Relaxed structures from a DFT study of an O vacancy near the interface of SiO2 on Si3N4

They can include metastable forms and reference structures, such as a clean host or a free molecule. Learned potentials proposed many of the starting structures, and made any amorphous part.

A periodic cell (H22N162O149Si194), relaxed in HSE06:
527
Lattice="11.3 11.3 0 -11.3 11.3 0 0.0291 0.0511 25.4063" pbc="T T T"
O -5 10.147 0.138
O 6.302 10.148 0.141
Si -4.437 8.626 0.239
Si 6.865 8.627 0.244
O -2.272 5.883 0.349
Si -8.086 9.729 0.306
Si 3.216 9.73 0.308
O -0.808 10.589 0.331
O 10.494 10.59 0.329
N 1.792 6.478 0.354
N -0.583 7.873 0.438
O -2.288 17.198 0.363
N 1.791 17.775 0.352
N -0.584 19.172 0.437
Si -1.668 2.259 0.701
Si -1.665 13.558 0.702
O 4.997 5.923 0.794
N -7.108 8.368 0.809
N 4.193 8.371 0.816
O 5.003 17.219 0.785
N 1.677 9.272 0.88
N 1.676 20.569 0.88
O -0.223 2.96 0.958
O -0.216 14.256 0.956
Si 1.148 2.036 1.064
N -7.523 11.145 1.086
N 3.779 11.147 1.089
Si 1.155 13.333 1.07
Si -5.171 16.101 1.084
Si 6.137 16.098 1.077
N -3.003 3.1 1.298
Si 3.48 3.839 1.328
Si -5.792 10.912 1.283
Si 5.51 10.914 1.286
N -3 14.4 1.297
Si 3.484 15.139 1.332
Si -1.289 6.614 1.406
Si -1.29 17.919 1.412
N -5.03 12.338 1.623
N 6.27 12.341 1.626
O -8.746 13.851 1.676
O 2.558 13.852 1.686
N -6.21 14.817 1.724
N 5.094 14.817 1.724
N -4.675 7.966 1.825
N 6.626 7.967 1.831
N -2.034 12.179 1.835
N 9.265 12.178 1.833
Si -0.678 11.134 1.888
Si 10.621 11.134 1.886
N -0.092 5.516 2.011
Si 1.527 6.141 1.975
N -0.094 16.816 2.01
Si 1.526 17.44 1.974
Si -3.524 12.902 2.079
Si 7.776 12.902 2.083
N 0.676 0.891 2.217
N 0.68 12.188 2.22
N 2.718 4.97 2.341
N 2.719 16.271 2.342
N -4.185 5.287 2.425
Si -6.269 8.419 2.372
Si 5.033 8.422 2.377
N -4.188 16.587 2.431
Si 1.307 9.2 2.577
Si 1.304 20.498 2.576
Si -5.781 13.46 2.721
Si 5.521 13.462 2.726
Si -3.264 3.899 2.808
N -6.098 10.058 2.798
N 5.206 10.062 2.802
Si -3.265 15.198 2.806
Si -3.906 6.927 2.949
N -2.151 7.11 2.892
H -1.024 9.058 2.939
N -0.315 9.778 2.857
Si -7.546 11.024 2.882
Si 3.758 11.026 2.885
N -2.15 18.412 2.898
H -1.027 20.361 2.942
N -0.316 21.078 2.856
Si -3.905 18.227 2.954
N 1.478 7.551 3.082
N 1.475 18.849 3.081
N -4.226 13.851 3.413
N 7.077 13.852 3.419
Si -0.318 4.623 3.462
H 3.621 6.901 3.479
N -8.919 10.189 3.513
N 2.386 10.189 3.514
Si -0.32 15.923 3.461
H 3.622 18.19 3.468
N -6.995 12.57 3.627
N 4.309 12.571 3.634
N 0.877 3.428 3.744
N -1.808 3.852 3.743
N -6.897 7.488 3.685
N 4.405 7.495 3.693
N 0.875 14.728 3.744
N -1.81 15.154 3.741
Si 0.707 1.697 3.83
Si 2.381 4.242 3.849
Si 0.711 12.997 3.832
Si 2.38 15.541 3.85
H -1.569 1.882 4.11
H -1.567 13.181 4.105
N -0.832 12.585 4.45
N -0.835 1.285 4.455
Si -1.647 6.721 4.529
Si -1.646 18.024 4.534
N -0.139 6.004 4.647
N -4.478 7.383 4.574
N 6.825 7.383 4.579
N -0.141 17.302 4.646
N 2.414 5.669 4.73
Si 1.345 6.923 4.727
N 2.413 16.967 4.734
Si 1.343 18.22 4.726
N -9.34 12.444 4.901
N 1.963 12.444 4.904
N 3.432 3.527 4.993
N 3.431 14.826 4.994
N -2.866 5.56 5.107
Si -9.41 10.72 5.1
Si 1.898 10.72 5.101
Si -7.776 13.162 5.099
Si 3.528 13.163 5.107
N -2.862 16.861 5.115
Si -6.059 7.206 5.155
Si 5.245 7.212 5.161
H -3.882 13.765 5.199
H 7.422 13.758 5.213
Si -2.272 4.027 5.46
Si -2.271 15.326 5.458
N 0.33 10.414 5.673
N 0.324 21.718 5.68
N -2.039 7.783 5.839
Si -1.014 11.609 5.779
Si 10.284 11.616 5.79
N -2.039 19.088 5.844
Si -3.518 6.854 5.916
Si -3.515 18.155 5.921
Si 3.311 4.993 5.956
N 4.869 5.671 6.019
N -3.237 14.015 5.957
N 8.069 14.013 5.968
Si 3.31 16.289 5.96
N 4.87 16.963 6.016
N 1.867 7.701 6.213
N -8.232 10.141 6.238
N 3.079 10.147 6.242
N 1.857 18.996 6.213
N -2.378 10.683 6.271
N 8.922 10.69 6.292
H -0.466 5.021 6.373
H -5.748 10.662 6.422
H 5.563 10.672 6.431
H -0.453 16.306 6.367
N -6.24 8.273 6.549
N 5.072 8.28 6.558
N -1.135 4.317 6.659
N -7.117 12.828 6.672
N 4.185 12.835 6.684
N -1.126 15.604 6.653
Si -7.947 8.521 6.795
Si 3.363 8.528 6.798
Si -2.008 9.086 6.888
Si -2.007 20.39 6.897
Si -7.021 11.127 6.965
Si 4.29 11.133 6.975
N -0.567 0.853 7.329
N -0.567 12.149 7.318
N 2.287 5.176 7.366
N -4.299 6.558 7.391
Si 0.357 10.639 7.378
N 2.286 16.468 7.372
Si -5.505 16.578 7.431
Si 5.795 16.573 7.428
N -4.295 17.861 7.396
Si 0.353 21.941 7.386
Si -3.83 13.791 7.547
Si 7.476 13.791 7.56
N -5.236 14.848 7.643
Si 1.841 6.798 7.741
N -3.609 9.163 7.73
Si -3.321 10.897 7.742
N 6.07 14.845 7.652
Si 1.834 18.09 7.741
Si -4.976 8.137 7.845
N 7.704 9.168 7.757
Si 7.995 10.904 7.776
Si 6.335 8.143 7.856
N -0.544 9.287 7.946
N -4.504 12.171 7.908
N 6.804 12.173 7.927
N -0.543 20.585 7.955
N -9.668 11.508 8.147
N 1.635 11.509 8.138
Si -6.621 13.847 8.068
Si 4.684 13.848 8.087
Si -1.046 3.801 8.246
Si -1.043 15.092 8.241
N 0.585 3.161 8.265
N 3.177 7.696 8.327
N 0.591 14.456 8.268
N 3.167 18.991 8.324
Si 0.537 1.497 8.42
Si 0.536 12.793 8.41
N -2.368 2.721 8.52
N -2.37 14.013 8.501
Si 1.957 4.068 8.616
Si 1.963 15.362 8.629
N -7.087 10.841 8.693
N 4.224 10.849 8.704
N 4.909 16.844 8.846
N 4.913 5.55 8.852
N 0.59 6.96 8.934
N -8.04 14.382 8.854
N 3.272 14.387 8.879
N 0.587 18.247 8.938
N -2.426 11.162 9.184
N 8.882 11.19 9.22
Si -5.639 11.671 9.223
Si 5.674 11.677 9.244
Si 0.241 8.61 9.294
Si 0.239 19.899 9.3
Si 4.311 7.026 9.443
Si -8.707 10.961 9.432
Si 2.598 10.974 9.43
Si 4.301 18.316 9.436
N -5.681 8.149 9.458
N 5.632 8.158 9.47
N -1.077 4.871 9.585
Si -1.89 12.757 9.576
Si 9.429 12.781 9.609
N -1.073 16.154 9.586
H -6.015 16.289 9.608
H 5.281 16.286 9.604
N -6.207 13.161 9.687
N 5.1 13.164 9.709
N 1.694 9.553 9.857
N 1.689 20.843 9.864
N -0.191 1.285 9.989
N -0.211 12.564 9.966
H -1.919 4.834 10.139
N 1.711 4.843 10.143
H -1.92 16.128 10.133
Si 0.249 5.752 10.192
N 1.715 16.128 10.161
Si 0.252 17.035 10.198
N -4.838 10.654 10.291
N 6.488 10.674 10.318
Si -7.741 13.591 10.383
Si 3.568 13.597 10.413
Si -3.253 11.185 10.672
Si 8.076 11.216 10.72
N -8.877 12.285 10.666
N 2.409 12.297 10.662
Si -5.435 9.143 10.836
Si 5.9 9.153 10.848
N -0.393 8.69 10.886
N -0.399 19.973 10.891
N 3.869 6.497 11.033
H -2.501 7.052 11.034
N -2.859 12.88 10.971
N 8.5 12.906 11.029
N 3.866 17.792 11.028
H -2.499 18.322 11.027
Si 2.926 5.027 11.329
Si 2.935 16.318 11.347
Si 0.681 0.882 11.39
Si 0.651 12.16 11.367
Si 1.177 9.216 11.455
Si 1.166 20.511 11.461
N -7.655 14.766 11.669
N 3.676 14.771 11.711
N -0.13 6.262 11.83
Si -1.326 7.548 11.763
N -0.129 17.544 11.833
Si -1.33 18.824 11.762
O -4.253 8.752 11.914
O 7.094 8.768 11.918
N -6.831 9.171 11.905
N 4.505 9.172 11.917
N -2.603 10.766 12.23
Si -7.538 7.636 12.309
Si 3.774 7.647 12.312
N -10.36 10.678 12.269
N 0.96 10.679 12.267
N 8.752 10.789 12.269
N 2.047 8.019 12.384
N 2.035 19.312 12.394
Si -2.226 12.478 12.486
Si 9.16 12.507 12.542
N -0.41 1.679 12.646
N -0.517 12.889 12.592
O 2.21 5.399 12.757
O 2.24 16.715 12.773
Si 1.159 6.626 12.918
O 5.601 16.042 12.934
Si 1.155 17.908 12.925
Si -3.871 9.945 12.994
Si 7.482 9.948 13.014
N -5.224 11.066 13.025
N 6.126 11.068 13.043
O -5.792 16.021 12.962
Si -6.852 14.79 13.231
N -1.688 8.168 13.318
Si -6.696 10.237 13.308
Si 4.644 10.248 13.313
Si 4.538 14.827 13.255
N -1.712 19.433 13.316
H -1.126 8.988 13.518
O -8.053 11.101 13.518
O 3.289 11.122 13.502
O -5.928 13.536 13.606
O 5.445 13.549 13.597
H -1.12 20.221 13.552
N -6.647 7.055 13.746
O -3.281 12.954 13.653
O 8.086 12.954 13.708
N 4.635 7.057 13.757
Si -9.615 10.721 13.798
Si 1.727 10.749 13.783
Si -5.293 5.968 13.908
O -3.848 6.758 13.877
Si -4.808 12.45 13.948
Si -5.339 17.241 13.924
O -3.885 18.024 13.894
Si 6.548 12.453 13.966
Si 0.116 13.177 14.13
Si 0.275 1.969 14.209
O 1.169 14.391 14.208
O 3.37 3.595 14.48
O 0.851 6.891 14.499
Si -2.894 7.944 14.512
O 0.831 18.163 14.504
Si -2.913 19.207 14.515
N -3.735 9.445 14.64
O -10.391 11.826 14.64
O 0.951 11.873 14.605
O 3.597 15.013 14.608
O 1.537 9.43 14.665
N 7.579 9.425 14.655
O 1.486 20.698 14.67
N -6.453 9.545 14.89
N 4.863 9.55 14.895
O -0.962 2.247 15.219
Si -6.79 7.919 15.236
Si 4.518 7.928 15.246
O -1.054 13.427 15.194
Si 2.041 3.112 15.318
O -5.1 5.173 15.317
O -5.158 16.439 15.331
Si 1.538 8.029 15.449
Si 2.241 14.587 15.422
O -4.908 11.831 15.459
O 6.418 11.827 15.474
Si 1.52 19.299 15.454
Si -5.018 10.193 15.621
Si 6.3 10.189 15.63
O 3.053 7.644 15.842
O 3.043 18.923 15.818
O -2.208 7.754 15.959
O -2.204 19.019 15.951
O 1.352 4.254 16.318
O -5.687 7.399 16.331
O 5.633 7.393 16.324
O -8.889 13.11 16.278
O 2.412 13.175 16.253
O 1.539 15.67 16.458
Si -4.99 5.971 16.713
Si -4.992 17.255 16.715
Si -1.067 1.984 16.808
O -0.854 5.768 16.832
Si -1.058 13.269 16.794
O -0.807 17.071 16.838
O 0.813 8.243 16.867
O 0.816 19.504 16.883
O 8.738 12.81 17.122
Si -2.031 6.79 17.241
O -5.144 9.964 17.231
O 6.156 9.952 17.238
O -2.549 12.846 17.169
Si -2.018 18.058 17.234
O 0.069 0.957 17.297
O 0.083 12.239 17.265
O -3.493 17.365 17.323
Si 0.14 4.618 17.374
O -3.511 6.118 17.356
Si -9.627 12.156 17.406
Si 1.689 12.187 17.373
Si 0.217 15.953 17.399
O -9.355 10.538 17.509
O 1.97 10.566 17.479
O -0.698 14.644 17.519
O -0.81 3.345 17.609
O 5.45 16.407 17.73
O -5.849 16.426 17.761
Si 1.219 9.245 18.091
Si 1.203 20.51 18.107
O -6.63 14.087 18.394
O 4.678 14.079 18.389
Si -3.331 13.086 18.55
Si 7.97 13.068 18.514
Si -5.463 10.764 18.61
Si 5.83 10.758 18.612
O -4.036 14.544 18.586
O 7.273 14.532 18.555
O -1.645 7.509 18.655
O -0.202 9.686 18.736
O -4.46 11.992 18.707
O 6.828 11.989 18.696
O 2.26 12.856 18.735
Si -5.51 15.203 18.744
Si 5.802 15.196 18.724
O -1.668 18.78 18.656
O -0.224 20.953 18.736
O 0.631 5.055 18.838
O 4.376 11.448 18.755
O -6.916 11.454 18.757
O -9.046 12.833 18.762
O 0.593 16.375 18.898
Si -7.478 12.927 19.142
Si 3.824 12.925 19.137
O 2.104 8.394 19.177
O 2.086 19.666 19.198
Si -1.322 8.839 19.545
Si -1.344 20.11 19.546
O -2.258 12.802 19.715
O 9.044 12.774 19.676
O -2.738 9.573 19.774
O 8.544 9.55 19.77
O -5.263 9.829 19.923
O 6.025 9.829 19.931
O 3.84 6.561 20.213
O -5.557 15.917 20.185
O 5.757 15.918 20.162
O 3.841 17.849 20.216
Si 0.746 4.948 20.447
Si 2.501 7.46 20.462
Si 0.74 16.249 20.499
Si 2.506 18.747 20.484
O 1.851 3.798 20.706
O -7.376 13.39 20.686
O 3.916 13.381 20.682
O 1.844 15.092 20.727
O 1.305 6.423 20.872
Si -3.932 9.836 20.851
Si 7.36 9.831 20.853
O 1.317 17.715 20.929
Si 4.838 5.607 21.085
O -0.701 8.739 21.053
Si 4.851 16.895 21.075
O -0.721 20.019 21.055
O -0.641 4.526 21.236
Si -2.336 12.283 21.244
Si 8.969 12.275 21.212
O -0.646 15.827 21.283
Si 3.134 3.233 21.508
O -3.638 11.317 21.493
O 7.665 11.316 21.479
Si 3.137 14.524 21.512
O 10.233 11.341 21.585
O -1.066 11.353 21.605
O 2.853 8.439 21.716
O 2.871 19.737 21.724
O 3.989 4.535 21.96
O -5.5 6.515 21.979
O 5.79 6.525 21.986
O -4.04 8.703 22.003
O 7.256 8.706 22.012
O -2.337 13.694 22.042
O 8.972 13.695 21.996
O 4.009 15.818 21.951
Si -0.468 9.951 22.137
Si -0.474 21.24 22.127
Si -1.259 3.548 22.419
O 1.11 10.255 22.368
O 1.105 21.54 22.351
Si -1.26 14.842 22.459
O -8.649 13.765 22.819
O 2.661 13.757 22.826
Si -4.493 7.398 22.872
Si 6.805 7.398 22.879
O -0.018 2.694 22.981
Si -9.123 9.195 22.962
Si 2.177 9.196 22.963
O -0.016 13.982 23.003
O -3.208 6.494 23.281
O -3.214 17.786 23.283
O -1.174 9.463 23.502
O -1.175 20.764 23.499
O -1.983 4.329 23.644
Si 1.396 2.95 23.678
Si 1.405 14.241 23.686
O -1.977 15.627 23.684
O 1.445 4.626 23.753
O 1.265 8.143 23.798
O 1.45 15.918 23.752
O 1.265 19.443 23.798
O 3.67 6.549 24.015
O 3.67 17.843 24.012
O -8.095 9.824 24.06
O 3.211 9.818 24.061
Si -2.961 5.359 24.422
N -5.194 7.786 24.388
N 6.107 7.786 24.396
Si -2.968 16.662 24.436
Si 2.533 5.509 24.587
Si 2.534 16.805 24.588
H -1.755 1.835 24.732
H -1.753 13.128 24.735
O 1.481 1.9 24.909
O 1.498 13.192 24.918
O -4.369 4.764 25.015
O -4.377 16.066 25.023
Si -6.597 7.164 25.134
Si 4.702 7.167 25.14
Si -1.346 9.27 25.091
Si -1.345 20.571 25.089
O 3.347 4.242 25.188
O 3.347 15.539 25.192
Si 1.071 7.995 25.39
O -2.863 8.882 25.354
O 8.438 8.885 25.356
Si 1.071 19.293 25.389
